Relaxed structures from a DFT study of N on O's site next to a vacancy of In in InGaZnO4 (P2/m)

They can include metastable forms and reference structures, such as a clean host or a free molecule. Learned potentials proposed many of the starting structures, and made any amorphous part.

A periodic cell (Ga24In23NO95Zn24, charge +2), relaxed in HSE06:
167
Lattice="-9.4983 3.2922 -8.6329 -2.0037 -9.8765 8.6329 -7.7547 6.5843 8.6329" pbc="T T T"
O -11.408 4.978 -5.413
O -8.557 3.272 -5.33
In -10.493 0.009 -4.365
In -10.481 3.279 -4.351
In -7.648 1.653 -4.204
O -12.416 3.256 -3.374
O -6.654 -0.031 -3.269
O -9.566 -1.622 -3.208
O -9.581 1.645 -3.183
Zn -12.4 0.021 -1.45
Zn -12.43 3.321 -1.434
Ga -9.557 -1.654 -1.254
Zn -6.698 -0.01 -1.276
Zn -6.681 3.312 -1.254
Zn -12.444 6.567 -1.269
Ga -9.566 1.646 -1.219
Ga -3.784 1.694 -1.193
Ga -9.553 4.911 -1.168
Ga -15.344 8.23 -1.226
O -10.481 -3.308 -1.097
O -10.48 -0.002 -1.069
O -7.697 -1.704 -1.008
O -4.698 0.048 -0.993
O -7.712 1.659 -0.95
O -10.515 3.278 -1.011
O -13.568 1.657 -0.95
O -13.438 4.899 -0.894
O -9.545 -1.673 0.839
O -15.176 8.243 0.828
O -9.52 -4.928 0.881
O -3.779 -1.635 0.926
O -9.537 1.655 0.883
O -9.539 4.908 0.944
O -6.827 -3.346 1.015
Ga -13.405 -1.593 0.974
O -12.52 0.042 1.016
O -6.814 -0.022 0.99
Ga -13.452 1.634 0.954
O -3.775 1.707 0.963
O -6.753 3.288 1.048
O -15.267 4.927 0.962
O -12.598 6.629 0.991
O -12.542 -3.209 1.131
O -1.019 0.038 1.061
Zn -4.828 -3.3 1.233
Ga -7.716 -1.677 1.212
Ga -1.916 -1.633 1.203
Ga -7.702 1.644 1.23
O -12.576 3.23 1.182
Zn -10.54 -6.575 1.312
Ga -7.718 -4.962 1.29
Zn -4.816 0.033 1.263
Ga -13.445 4.919 1.305
Zn -16.291 6.588 1.299
Zn -10.549 -3.286 1.356
Zn -10.513 -0.007 1.375
Zn -10.564 3.262 1.361
O -15.113 1.619 1.723
O -7.711 -1.666 3.135
O -1.926 -1.633 3.148
O -7.705 -5.001 3.192
O -4.872 -3.296 3.223
O -4.87 0.029 3.246
O -7.708 1.644 3.16
O -13.416 4.941 3.245
O -7.741 4.928 3.184
O -10.611 -3.345 3.328
O -13.487 -1.327 3.285
O -10.396 -0.032 3.261
O -10.651 3.299 3.33
O -16.462 3.424 3.297
O -16.318 6.635 3.296
O -10.651 6.578 3.306
O -13.457 8.235 3.32
O -4.865 3.323 3.409
N -13.332 -0.179 3.743
In -15.585 1.726 4.132
In -3.904 -4.912 4.239
In -6.783 -3.292 4.189
In -3.869 -1.64 4.151
In -6.798 0.008 4.217
In -3.88 1.625 4.281
In -6.832 3.236 4.304
In -9.635 4.927 4.313
In -15.381 4.968 4.301
In -6.747 -6.566 4.43
In -9.617 -4.95 4.352
In -9.687 -1.626 4.356
In -9.721 1.571 4.361
In -12.492 6.592 4.414
In -12.41 -3.369 4.496
In -12.404 3.346 4.509
In -15.571 -1.756 4.742
O -13.975 0.007 4.798
O -14.395 3.121 5.139
O -2.931 -3.256 5.246
O -2.969 -6.552 5.281
O -14.348 -3.364 5.327
O -8.604 -3.3 5.317
O -5.801 -1.646 5.284
O -8.699 3.256 5.317
O -8.652 -6.572 5.383
O -5.809 -4.864 5.427
O -8.587 -0.028 5.386
O -17.358 1.659 5.395
O -5.788 -8.208 5.49
O -11.518 -5.04 5.512
O -11.44 -1.864 5.545
O -5.805 1.594 5.469
O -11.477 1.803 5.533
O -11.531 5.002 5.524
O -15.471 -1.586 7.074
Ga -5.853 -1.646 7.1
Zn -2.929 -6.598 7.235
Zn -14.46 3.24 7.236
Ga -5.823 -4.887 7.339
Zn -8.677 -3.281 7.29
Zn -8.683 -0.018 7.348
Zn -8.694 3.275 7.288
Zn -8.709 6.609 7.314
Ga -11.536 -1.685 7.396
Ga -17.31 1.64 7.358
Ga -11.549 1.643 7.385
Ga -5.786 1.616 7.402
Zn -14.405 -0.036 7.548
O -15.452 1.585 7.54
Ga -11.548 4.964 7.466
O -6.688 -6.522 7.584
O -3.957 -4.905 7.647
O -18.234 0.011 7.599
O -12.473 -0.029 7.586
O -12.509 3.32 7.604
O -6.703 3.255 7.643
O -12.492 -3.329 7.663
O -6.661 -3.214 7.677
O -6.643 -0.091 7.725
O -9.688 4.943 7.735
O -3.941 -8.183 7.755
O -9.698 -4.902 7.765
O -9.684 -1.673 7.788
O -9.691 1.632 7.757
O -11.552 1.632 9.533
O -5.744 -4.91 9.621
O -11.538 -1.662 9.585
O -14.591 -0.066 9.624
O -8.765 -0.009 9.686
O -8.766 3.3 9.688
O -8.711 -3.298 9.78
Ga -9.688 1.648 9.836
Ga -3.93 -8.186 9.908
Ga -9.684 -4.935 9.882
Ga -9.679 -1.657 9.869
Zn -6.788 -0.012 9.945
Zn -12.565 -3.307 9.951
Zn -12.532 -0.015 9.959
Zn -6.789 -6.54 10.051
Zn -6.764 -3.324 10.109
Ga -15.455 -1.665 10.121
O -9.722 -1.639 11.826
O -9.737 1.672 11.791
O -12.67 0.005 11.931
O -6.824 -3.423 12.167
In -11.665 -1.643 12.909
In -8.83 0.048 12.95
In -8.847 -3.303 12.951
O -10.724 -3.27 13.96
O -8.073 -4.981 14.109

A periodic cell (Ga24In23NO95Zn24, charge +2), relaxed in HSE06:
167
Lattice="-9.4983 3.2922 -8.6329 -2.0037 -9.8765 8.6329 -7.7547 6.5843 8.6329" pbc="T T T"
O -11.406 4.987 -5.399
O -8.538 3.281 -5.331
In -10.475 3.281 -4.357
In -10.487 0.003 -4.331
In -7.644 1.647 -4.203
O -12.403 3.269 -3.378
O -6.653 -0.028 -3.263
O -9.568 -1.646 -3.189
O -9.572 1.652 -3.177
Zn -12.397 0.011 -1.449
Zn -12.418 3.333 -1.44
Zn -6.694 -0.012 -1.272
Zn -12.443 6.564 -1.254
Ga -9.563 -1.652 -1.238
Ga -9.561 1.647 -1.209
Ga -3.778 1.692 -1.165
Zn -6.679 3.309 -1.225
Ga -9.548 4.914 -1.154
Ga -15.349 8.213 -1.206
O -10.475 0 -1.073
O -10.503 -3.296 -1.005
O -7.702 -1.699 -0.961
O -4.694 0.043 -0.975
O -13.519 1.664 -0.995
O -10.505 3.282 -1.001
O -7.708 1.653 -0.933
O -13.445 4.897 -0.873
O -9.434 -4.94 0.831
O -6.841 -3.411 0.938
O -9.543 -1.662 0.868
O -3.772 -1.633 0.95
Ga -13.439 1.638 0.915
O -9.534 1.653 0.893
O -15.173 8.224 0.852
Ga -13.414 -1.579 1.003
O -12.509 0.046 1.015
O -6.806 -0.028 1.009
O -3.774 1.714 0.974
O -15.276 4.895 1.015
O -9.53 4.909 0.957
O -12.594 6.633 0.997
O -1.02 0.044 1.094
O -6.75 3.285 1.055
Zn -4.809 -3.309 1.245
O -12.553 -3.198 1.172
Ga -7.712 -1.685 1.209
Ga -1.909 -1.633 1.222
Ga -7.699 1.638 1.24
O -12.565 3.229 1.191
Zn -10.535 -6.587 1.308
Zn -10.551 -3.282 1.34
Zn -4.811 0.034 1.276
Ga -13.448 4.911 1.311
Zn -16.286 6.564 1.314
Zn -10.518 0 1.391
O -15.157 1.603 1.441
Zn -10.56 3.263 1.367
Ga -7.701 -4.972 1.452
O -7.684 -1.7 3.13
O -4.891 -3.295 3.228
O -1.916 -1.642 3.165
O -7.703 1.641 3.17
O -13.401 4.943 3.249
O -7.737 4.918 3.197
O -7.7 -4.994 3.283
O -10.599 -3.364 3.32
O -13.496 -1.292 3.293
O -10.404 -0.034 3.277
O -4.861 0.033 3.256
O -10.636 3.293 3.339
O -16.319 6.613 3.315
O -10.655 6.573 3.315
O -13.445 8.25 3.327
O -16.386 3.268 3.436
O -4.861 3.348 3.42
N -13.341 -0.14 3.754
In -3.909 -4.914 4.228
In -3.864 -1.638 4.166
In -6.787 0.002 4.222
In -6.768 -3.276 4.279
In -9.682 -1.634 4.348
In -3.876 1.636 4.286
In -6.828 3.233 4.322
In -15.371 4.948 4.302
In -9.635 4.919 4.33
In -9.629 -4.95 4.409
In -9.714 1.564 4.374
In -12.492 6.584 4.424
In -6.739 -6.581 4.489
In -12.409 -3.358 4.495
In -12.388 3.348 4.508
In -15.637 1.717 4.713
In -15.571 -1.747 4.77
O -13.917 0.015 4.847
O -2.933 -3.267 5.245
O -14.327 3.243 5.247
O -2.985 -6.542 5.275
O -14.344 -3.354 5.34
O -8.619 -3.29 5.338
O -5.783 -1.631 5.31
O -8.695 3.248 5.336
O -8.658 -6.583 5.411
O -5.792 -4.877 5.442
O -8.581 -0.04 5.377
O -5.783 -8.222 5.514
O -11.524 -5.036 5.522
O -5.792 1.606 5.464
O -17.616 1.667 5.48
O -11.522 5 5.543
O -11.425 -1.872 5.56
O -11.466 1.809 5.551
O -15.476 -1.592 7.101
Ga -5.834 -1.639 7.148
O -15.49 1.535 7.056
Zn -2.937 -6.588 7.223
Zn -8.661 -3.273 7.316
Zn -8.653 -0.026 7.343
Zn -14.44 3.247 7.317
Zn -8.69 3.267 7.309
Zn -8.719 6.605 7.315
Ga -5.821 -4.881 7.361
Ga -11.53 -1.687 7.412
Ga -17.367 1.628 7.411
Ga -11.534 1.635 7.4
Ga -5.789 1.602 7.399
Zn -14.414 -0.022 7.547
Ga -11.539 4.961 7.482
O -6.681 -6.521 7.595
O -6.666 -3.223 7.617
O -12.478 -0.027 7.607
O -3.96 -4.907 7.673
O -12.49 -3.331 7.673
O -6.649 -0.071 7.687
O -18.257 -0.019 7.672
O -6.697 3.236 7.664
O -12.482 3.31 7.655
O -3.932 -8.18 7.772
O -9.692 -4.894 7.777
O -9.671 -1.664 7.813
O -9.675 1.609 7.774
O -9.682 4.939 7.755
O -11.534 -1.668 9.579
O -14.619 -0.029 9.601
O -11.532 1.619 9.558
O -5.758 -4.884 9.654
O -8.759 3.299 9.691
O -8.687 -3.305 9.824
O -8.732 -0.013 9.75
Ga -9.666 1.638 9.842
Ga -3.928 -8.176 9.922
Ga -9.673 -4.934 9.893
Ga -9.666 -1.66 9.875
Zn -12.562 -3.31 9.963
Zn -12.521 -0.023 9.962
Zn -6.786 -6.527 10.061
Ga -15.45 -1.665 10.127
Zn -6.761 -0.059 10.055
Zn -6.741 -3.29 10.236
O -9.758 -1.65 11.82
O -9.725 1.678 11.798
O -12.693 -0.002 11.93
O -6.779 -3.317 12.314
In -8.869 -3.308 12.945
In -11.673 -1.647 12.919
In -8.846 0.042 12.907
O -10.743 -3.284 13.971
O -8.083 -4.978 14.132

A periodic cell (Ga24In23NO95Zn24, charge +1, net moment 1 μB), relaxed in HSE06:
167
Lattice="-9.4983 3.2922 -8.6329 -2.0037 -9.8765 8.6329 -7.7547 6.5843 8.6329" pbc="T T T"
O -11.426 4.98 -5.433
O -8.566 3.276 -5.336
In -10.491 0.007 -4.351
In -10.488 3.305 -4.351
In -7.648 1.651 -4.224
O -12.421 3.259 -3.374
O -6.654 -0.034 -3.282
O -9.56 -1.631 -3.205
O -9.579 1.654 -3.192
Zn -12.408 -0.008 -1.412
Zn -12.437 3.316 -1.431
Ga -9.55 -1.66 -1.252
Zn -6.699 -0.016 -1.289
Zn -6.695 3.312 -1.271
Zn -12.452 6.573 -1.299
Ga -9.566 1.649 -1.231
Ga -3.79 1.687 -1.199
Ga -9.573 4.929 -1.217
Ga -15.322 8.226 -1.246
O -10.477 -3.316 -1.094
O -10.471 -0.004 -1.075
O -7.688 -1.708 -1.014
O -4.702 0.036 -0.999
O -7.713 1.65 -0.962
O -10.514 3.286 -1.04
O -13.564 1.656 -0.949
O -13.441 4.9 -0.893
O -9.536 -1.676 0.83
O -15.186 8.238 0.84
O -9.522 -4.935 0.88
O -3.778 -1.638 0.929
O -9.541 1.664 0.868
O -3.786 1.699 0.944
O -9.559 4.911 0.933
O -6.819 -3.344 1.02
O -12.512 0.041 1.01
O -6.817 -0.022 0.99
Ga -13.449 1.626 0.962
O -6.775 3.293 1.024
O -15.272 4.925 0.965
O -12.6 6.621 1.006
O -12.552 -3.216 1.124
Ga -13.437 -1.583 1.14
O -1.022 0.033 1.053
Zn -4.824 -3.303 1.246
Ga -7.711 -1.68 1.219
Ga -1.916 -1.635 1.212
Ga -7.708 1.644 1.225
O -12.574 3.229 1.172
Zn -10.54 -6.581 1.306
Ga -7.712 -4.968 1.27
Zn -10.553 -3.288 1.336
Zn -4.819 0.028 1.264
Ga -13.447 4.918 1.3
Zn -16.286 6.589 1.304
Zn -10.515 -0.007 1.358
Zn -10.569 3.268 1.355
O -15.126 1.619 1.672
O -7.694 -1.672 3.139
O -7.706 -4.998 3.186
O -4.862 -3.305 3.238
O -1.925 -1.632 3.156
O -10.325 -0.026 3.233
O -4.866 0.021 3.245
O -7.696 1.651 3.153
O -13.415 4.929 3.241
O -7.759 4.919 3.172
O -10.606 -3.326 3.305
O -13.556 -1.419 3.252
O -10.652 3.294 3.326
O -16.435 3.371 3.32
O -16.319 6.617 3.302
O -10.649 6.58 3.303
O -13.456 8.24 3.308
O -4.874 3.304 3.369
N -13.362 -0.153 3.73
In -15.533 1.637 4.134
In -6.778 -3.302 4.203
In -3.865 -1.645 4.167
In -6.793 0.008 4.215
In -9.638 -4.934 4.343
In -3.895 -4.919 4.27
In -3.882 1.63 4.278
In -6.819 3.246 4.3
In -15.376 4.94 4.304
In -9.64 4.925 4.307
In -6.752 -6.559 4.434
In -12.455 -3.268 4.408
In -9.679 -1.622 4.354
In -9.708 1.573 4.356
In -12.496 6.588 4.395
In -12.404 3.329 4.51
In -15.535 -1.724 4.619
O -14.156 -0.01 4.826
O -14.384 3.117 5.149
O -2.954 -6.561 5.301
O -14.373 -3.36 5.313
O -8.605 -3.3 5.316
O -2.924 -3.259 5.269
O -5.798 -1.646 5.29
O -8.687 3.263 5.313
O -8.668 -6.567 5.367
O -8.577 -0.022 5.387
O -17.336 1.633 5.402
O -5.795 -8.214 5.483
O -11.554 -4.987 5.47
O -5.804 -4.868 5.454
O -11.415 -1.87 5.545
O -5.805 1.595 5.463
O -11.445 1.815 5.544
O -11.533 4.998 5.518
O -15.463 -1.597 7.139
Ga -5.85 -1.645 7.109
Zn -14.452 3.235 7.225
Zn -2.941 -6.575 7.273
Zn -8.695 -3.275 7.294
Zn -8.675 -0.013 7.347
Zn -8.687 3.276 7.285
Zn -8.706 6.605 7.314
Ga -5.81 -4.894 7.394
Ga -11.539 -1.676 7.382
Ga -17.306 1.63 7.353
Ga -11.535 1.645 7.392
Ga -5.786 1.617 7.397
Zn -14.387 -0.031 7.465
Ga -11.547 4.957 7.46
O -6.704 -6.537 7.568
O -18.231 -0.002 7.595
O -12.459 -0.018 7.591
O -15.447 1.587 7.571
O -12.502 3.315 7.61
O -6.698 3.258 7.632
O -3.946 -8.192 7.747
O -9.724 -4.907 7.731
O -3.953 -4.907 7.7
O -12.502 -3.314 7.665
O -6.675 -3.204 7.676
O -6.644 -0.083 7.717
O -9.689 4.937 7.733
O -9.691 -1.652 7.784
O -9.677 1.636 7.77
O -11.542 1.634 9.544
O -5.783 -4.916 9.559
O -11.549 -1.655 9.59
O -14.58 -0.064 9.613
O -8.76 -3.3 9.726
O -8.76 -0.01 9.7
O -8.763 3.301 9.699
Ga -3.939 -8.19 9.895
Ga -9.711 -4.936 9.868
Zn -12.574 -3.302 9.94
Ga -9.695 -1.65 9.868
Ga -9.681 1.646 9.853
Zn -6.812 -6.548 10.021
Zn -12.544 -0.009 9.961
Zn -6.783 -0.02 9.964
Zn -6.799 -3.311 10.052
Ga -15.451 -1.659 10.097
O -9.737 -1.635 11.826
O -9.726 1.663 11.809
O -12.668 0.012 11.943
O -6.936 -3.419 12.049
In -8.854 -3.307 12.94
In -11.666 -1.64 12.916
In -8.809 0.024 12.961
O -10.724 -3.278 13.959
O -8.02 -4.978 14.084

A periodic cell (Ga24In23NO95Zn24, charge +1, net moment 1 μB), relaxed in HSE06:
167
Lattice="-9.4983 3.2922 -8.6329 -2.0037 -9.8765 8.6329 -7.7547 6.5843 8.6329" pbc="T T T"
O -11.422 4.992 -5.426
O -8.546 3.289 -5.34
In -10.481 3.309 -4.364
In -10.483 0.005 -4.329
In -7.643 1.649 -4.227
O -12.406 3.273 -3.384
O -6.651 -0.028 -3.28
O -9.559 -1.65 -3.193
O -9.571 1.662 -3.189
Zn -12.404 -0.015 -1.423
Zn -12.423 3.329 -1.447
Zn -6.694 -0.016 -1.289
Zn -12.45 6.57 -1.288
Ga -9.553 -1.658 -1.242
Ga -9.561 1.651 -1.225
Ga -3.783 1.684 -1.179
Zn -6.692 3.31 -1.246
Ga -9.568 4.933 -1.205
Ga -15.323 8.216 -1.233
O -10.467 -0.002 -1.08
O -10.495 -3.303 -1.017
O -7.691 -1.702 -0.974
O -4.698 0.032 -0.987
O -13.507 1.663 -1
O -10.506 3.29 -1.03
O -7.709 1.644 -0.949
O -13.445 4.897 -0.877
O -9.434 -4.942 0.83
O -6.833 -3.404 0.945
O -9.533 -1.665 0.854
O -3.771 -1.635 0.945
Ga -13.439 1.631 0.919
O -9.538 1.663 0.874
O -9.55 4.912 0.941
O -15.183 8.226 0.862
O -12.508 0.047 1.02
O -6.809 -0.027 1.003
O -3.783 1.705 0.951
O -6.772 3.29 1.026
O -15.28 4.904 1.007
O -12.596 6.627 1.01
O -1.02 0.041 1.079
O -12.559 -3.204 1.153
Ga -7.706 -1.688 1.215
Ga -13.443 -1.569 1.153
Ga -1.909 -1.632 1.223
Ga -7.705 1.638 1.233
O -12.571 3.228 1.19
Zn -10.532 -6.586 1.297
Zn -10.552 -3.284 1.319
Zn -4.808 -3.308 1.255
Zn -4.814 0.028 1.272
O -15.187 1.609 1.332
Ga -13.45 4.914 1.302
Zn -16.281 6.574 1.313
Ga -7.695 -4.974 1.439
Zn -10.521 0 1.368
Zn -10.567 3.268 1.356
O -7.665 -1.703 3.133
O -4.881 -3.299 3.241
O -1.917 -1.637 3.165
O -10.33 -0.027 3.242
O -7.688 1.649 3.16
O -13.401 4.935 3.241
O -7.75 4.913 3.178
O -7.7 -4.986 3.277
O -10.596 -3.343 3.295
O -13.563 -1.397 3.266
O -4.858 0.026 3.251
O -10.635 3.292 3.329
O -16.319 6.603 3.315
O -10.65 6.577 3.308
O -13.443 8.257 3.309
O -16.363 3.244 3.426
O -4.868 3.33 3.372
N -13.385 -0.126 3.744
In -3.861 -1.64 4.18
In -6.781 0.003 4.222
In -3.899 -4.92 4.251
In -6.76 -3.282 4.297
In -9.675 -1.627 4.342
In -3.877 1.642 4.274
In -6.811 3.246 4.311
In -15.366 4.927 4.301
In -9.637 4.921 4.318
In -9.65 -4.931 4.397
In -12.453 -3.257 4.407
In -9.699 1.57 4.362
In -12.494 6.584 4.399
In -6.743 -6.572 4.488
In -12.388 3.333 4.5
In -15.529 -1.715 4.635
In -15.581 1.634 4.658
O -14.099 -0.034 4.893
O -14.323 3.221 5.233
O -2.966 -6.551 5.29
O -14.369 -3.354 5.323
O -8.621 -3.288 5.333
O -2.923 -3.268 5.259
O -5.778 -1.627 5.322
O -8.68 3.259 5.326
O -8.671 -6.576 5.391
O -8.573 -0.03 5.374
O -5.788 -8.227 5.501
O -11.558 -4.985 5.479
O -5.784 -4.883 5.464
O -17.564 1.647 5.463
O -5.79 1.612 5.452
O -11.523 4.998 5.528
O -11.4 -1.877 5.554
O -11.436 1.82 5.552
O -15.478 1.544 7.097
O -15.465 -1.604 7.173
Ga -5.832 -1.636 7.169
Zn -2.947 -6.566 7.256
Zn -8.678 -3.268 7.317
Zn -8.652 -0.016 7.337
Zn -14.438 3.239 7.301
Zn -8.683 3.273 7.3
Zn -8.711 6.603 7.309
Ga -5.809 -4.886 7.411
Ga -11.531 -1.677 7.394
Ga -17.348 1.624 7.394
Ga -11.523 1.641 7.398
Ga -5.786 1.612 7.386
Zn -14.387 -0.027 7.47
Ga -11.539 4.956 7.468
O -6.696 -6.536 7.574
O -6.681 -3.22 7.601
O -12.456 -0.015 7.612
O -6.691 3.249 7.644
O -12.478 3.309 7.65
O -9.718 -4.899 7.739
O -3.953 -4.905 7.717
O -12.499 -3.315 7.67
O -6.651 -0.054 7.668
O -18.247 -0.023 7.653
O -9.683 4.938 7.746
O -3.936 -8.187 7.758
O -9.678 -1.644 7.804
O -9.666 1.621 7.778
O -5.794 -4.891 9.581
O -11.545 -1.66 9.581
O -14.605 -0.022 9.591
O -11.526 1.628 9.566
O -8.735 -0.009 9.748
O -8.756 3.304 9.696
O -8.735 -3.305 9.763
Ga -3.935 -8.179 9.903
Ga -9.701 -4.935 9.872
Zn -12.571 -3.304 9.948
Ga -9.683 -1.651 9.866
Ga -9.663 1.643 9.852
Zn -6.807 -6.536 10.022
Zn -12.531 -0.013 9.957
Zn -6.765 -0.049 10.05
Ga -15.446 -1.654 10.097
Zn -6.778 -3.283 10.168
O -9.765 -1.64 11.812
O -9.713 1.671 11.809
O -12.687 0.006 11.936
O -6.882 -3.311 12.171
In -8.87 -3.308 12.921
In -11.67 -1.641 12.92
In -8.821 0.024 12.916
O -10.735 -3.287 13.962
O -8.02 -4.969 14.098

A periodic cell (Ga24In23NO95Zn24, net moment 2 μB), relaxed in HSE06:
167
Lattice="-9.4983 3.2922 -8.6329 -2.0037 -9.8765 8.6329 -7.7547 6.5843 8.6329" pbc="T T T"
O -11.459 4.967 -5.423
O -8.613 3.281 -5.307
In -10.619 0.066 -4.548
In -7.631 1.619 -4.348
In -10.511 3.31 -4.303
O -6.619 -0.011 -3.384
O -9.594 1.585 -3.251
O -12.418 3.314 -3.31
O -7.862 -1.664 -1.455
Zn -12.444 -0.016 -1.377
Zn -6.733 -0.042 -1.389
Ga -9.561 1.581 -1.309
Ga -3.802 1.645 -1.28
Zn -12.438 3.277 -1.317
Zn -6.698 3.256 -1.335
Zn -12.456 6.603 -1.301
Ga -15.316 8.235 -1.295
O -10.452 -0.103 -1.169
Ga -9.555 4.903 -1.235
O -4.747 0.017 -1.087
O -10.45 3.233 -1.074
O -7.729 1.602 -0.964
O -10.439 -3.316 -0.927
Ga -9.561 -1.689 -0.88
O -13.434 1.621 -0.917
O -13.451 4.932 -0.922
O -3.818 -1.611 0.911
O -9.559 1.578 0.903
O -3.803 1.639 0.927
O -15.284 4.932 0.929
O -9.542 4.903 0.909
O -9.534 -4.951 1.001
O -6.846 -3.2 1.022
O -9.469 -1.629 1.027
O -6.835 -0.067 0.992
O -12.512 -0.018 1.046
O -1.048 0.036 1.038
O -6.802 3.244 1.034
O -12.521 3.279 1.023
O -12.536 6.594 1.015
O -12.538 -3.292 1.055
O -15.292 8.194 1.057
Ga -1.968 -1.606 1.181
Ga -7.721 1.611 1.249
Ga -13.43 4.932 1.211
Zn -10.563 -6.612 1.318
Ga -7.687 -4.922 1.26
Zn -4.835 -3.256 1.286
Ga -13.455 -1.636 1.283
Zn -4.836 0.012 1.331
Ga -13.444 1.639 1.252
Zn -10.549 3.256 1.313
Zn -16.312 6.56 1.333
Zn -10.561 -3.352 1.424
Ga -7.663 -1.633 1.545
Zn -10.59 0.022 1.459
O -2.008 -1.538 3.136
O -13.359 4.939 3.15
O -7.674 -4.903 3.218
O -13.448 -1.649 3.205
O -13.412 1.624 3.175
O -7.706 1.612 3.197
O -7.688 4.93 3.175
O -13.424 8.226 3.205
O -4.945 -3.21 3.284
O -4.909 0.04 3.321
O -16.195 3.337 3.336
O -10.557 3.265 3.302
O -4.85 3.304 3.301
O -10.593 6.553 3.274
O -10.597 -3.273 3.373
O -7.716 -1.624 3.375
O -10.59 -0.027 3.395
O -16.409 6.472 3.391
In -3.902 -4.852 4.176
In -15.233 4.881 4.245
In -6.734 -6.591 4.306
In -9.623 -4.956 4.333
In -15.4 -1.616 4.319
In -3.916 -1.597 4.302
In -15.44 1.683 4.344
In -3.891 1.675 4.331
In -12.457 3.267 4.285
In -6.753 3.316 4.294
In -9.593 4.942 4.302
In -12.455 6.588 4.3
In -12.52 -3.284 4.362
In -6.756 -3.298 4.445
In -12.523 0.012 4.353
In -9.615 1.647 4.37
In -9.656 -1.648 4.487
In -6.752 0.04 4.458
O -8.644 -6.614 5.307
O -14.427 -3.266 5.341
O -2.909 -3.256 5.272
O -14.407 0.006 5.32
O -14.303 3.26 5.318
O -8.636 3.303 5.336
O -5.735 -8.219 5.41
N -2.645 -6.45 5.373
O -5.754 -4.958 5.435
O -11.562 -4.949 5.448
O -8.668 -3.329 5.387
O -8.665 0.027 5.409
O -11.525 4.937 5.423
O -11.593 -1.651 5.483
O -5.784 -1.632 5.49
O -11.539 1.651 5.466
O -5.798 1.693 5.47
O -17.142 1.403 5.585
Zn -14.467 0.016 7.291
Zn -14.476 3.309 7.282
Zn -8.689 3.321 7.324
Zn -8.69 6.603 7.305
Ga -5.788 -4.95 7.394
Zn -8.699 -3.317 7.388
Ga -11.579 -1.652 7.434
Ga -5.793 -1.639 7.448
Zn -8.7 0.016 7.413
Ga -17.27 1.6 7.411
Ga -11.594 1.664 7.408
Ga -5.804 1.656 7.43
Ga -11.576 4.957 7.358
Zn -2.926 -6.59 7.496
O -6.714 -6.591 7.571
O -12.473 -3.325 7.589
O -6.69 -3.307 7.561
O -12.496 0.003 7.573
O -6.705 0.011 7.566
O -12.497 3.33 7.598
O -6.708 3.309 7.614
O -3.971 -8.214 7.693
O -9.719 -4.99 7.696
O -3.946 -4.94 7.704
O -9.728 -1.652 7.683
O -15.497 -1.619 7.73
O -18.232 -0.034 7.703
O -9.738 1.691 7.732
O -9.735 4.967 7.704
O -15.427 1.662 7.815
O -11.573 -1.645 9.513
O -5.794 -1.639 9.537
O -11.62 1.66 9.505
O -5.786 -4.95 9.55
O -8.781 -3.32 9.595
O -8.815 0.011 9.643
O -14.544 0.002 9.74
O -8.773 3.349 9.655
Ga -9.742 1.68 9.825
Ga -3.977 -8.231 9.912
Ga -9.699 -4.959 9.878
Zn -12.56 -3.314 9.925
Ga -9.714 -1.657 9.89
Ga -15.457 -1.645 9.889
Zn -12.576 -0.004 9.935
Zn -6.823 -6.59 9.951
Zn -6.811 -3.293 9.954
Zn -6.847 0.005 10.067
O -9.819 -1.834 11.732
O -9.91 1.906 11.665
O -6.848 -3.289 11.913
O -12.557 0.001 11.955
In -11.575 -1.679 12.846
In -8.738 -3.183 12.95
O -9.243 0.407 13.754
O -10.655 -3.279 13.967
O -7.826 -4.94 14.059
